Mg3Ag2P2Se (P4/mmm)

This crystal was derived from Mg3Ag2P2S (P4/mmm; itself a randomly generated crystal) by replacing S by Se.

r2SCAN: meta-GGA DFT (VASP), gave the structure
PBEsol: plane-wave DFT (VASP), relaxed for itself
SevenNet-l3i5: machine-learned potential, relaxed for itself

Computing times, on virtual CPUs of a shared Intel Xeon server
Method | k-points | One run
r2SCAN (VASP) | 10×10×4 | 3.2 min on 1 CPU
PBEsol (VASP) | 10×10×4 | 87 s on 1 CPU
SCAN (VASP) | 10×10×4 | 4.5 min on 1 CPU
SevenNet-l3i5 | n/a | under 1 s on 1 CPU
One run is the wall time to compute the 8-atom cell from scratch, at fixed geometry with those k-points, plus any analysis of its bands, orbitals and charges, which differs between methods.

A machine-learned potential finds that this structure, once disturbed, distorts and gains at least 59 meV per atom. The formation energy's elemental references include orthorhombic P. The density of states is a broadened average over interpolated bands, and can be 20% or more from the value at the Fermi level itself.

Method | Formation energy (eV/atom) | Volume per atom (Å³) | Density of states at E_F (states/eV per atom)
r2SCAN | −0.513 | 18.56 | 0.37
PBEsol | −0.459 | 18.24 | 0.38
SevenNet-l3i5 | −0.465 | 18.56 | n/a

It has no band gap in r2SCAN, and the states at the Fermi level are mainly P p and Ag d. Local-orbital optB88-vdW in the program CP2K has no result, as it failed a test of convergence.

At 0 K, SevenNet-l3i5 finds it unstable against strain.

data_Mg3Ag2P2Se
_symmetry_space_group_name_H-M 'P4/mmm'
_symmetry_Int_Tables_number 123
_cell_length_a 3.923
_cell_length_b 3.923
_cell_length_c 9.645
_cell_angle_alpha 90
_cell_angle_beta 90
_cell_angle_gamma 90
loop_
_atom_site_label
_atom_site_fract_x
_atom_site_fract_y
_atom_site_fract_z
Mg1 0.5 0.5 0.2337
Mg2 0 0 0.5
P1 0 0 0.2067
Se1 0.5 0.5 0.5
Ag1 0 0.5 0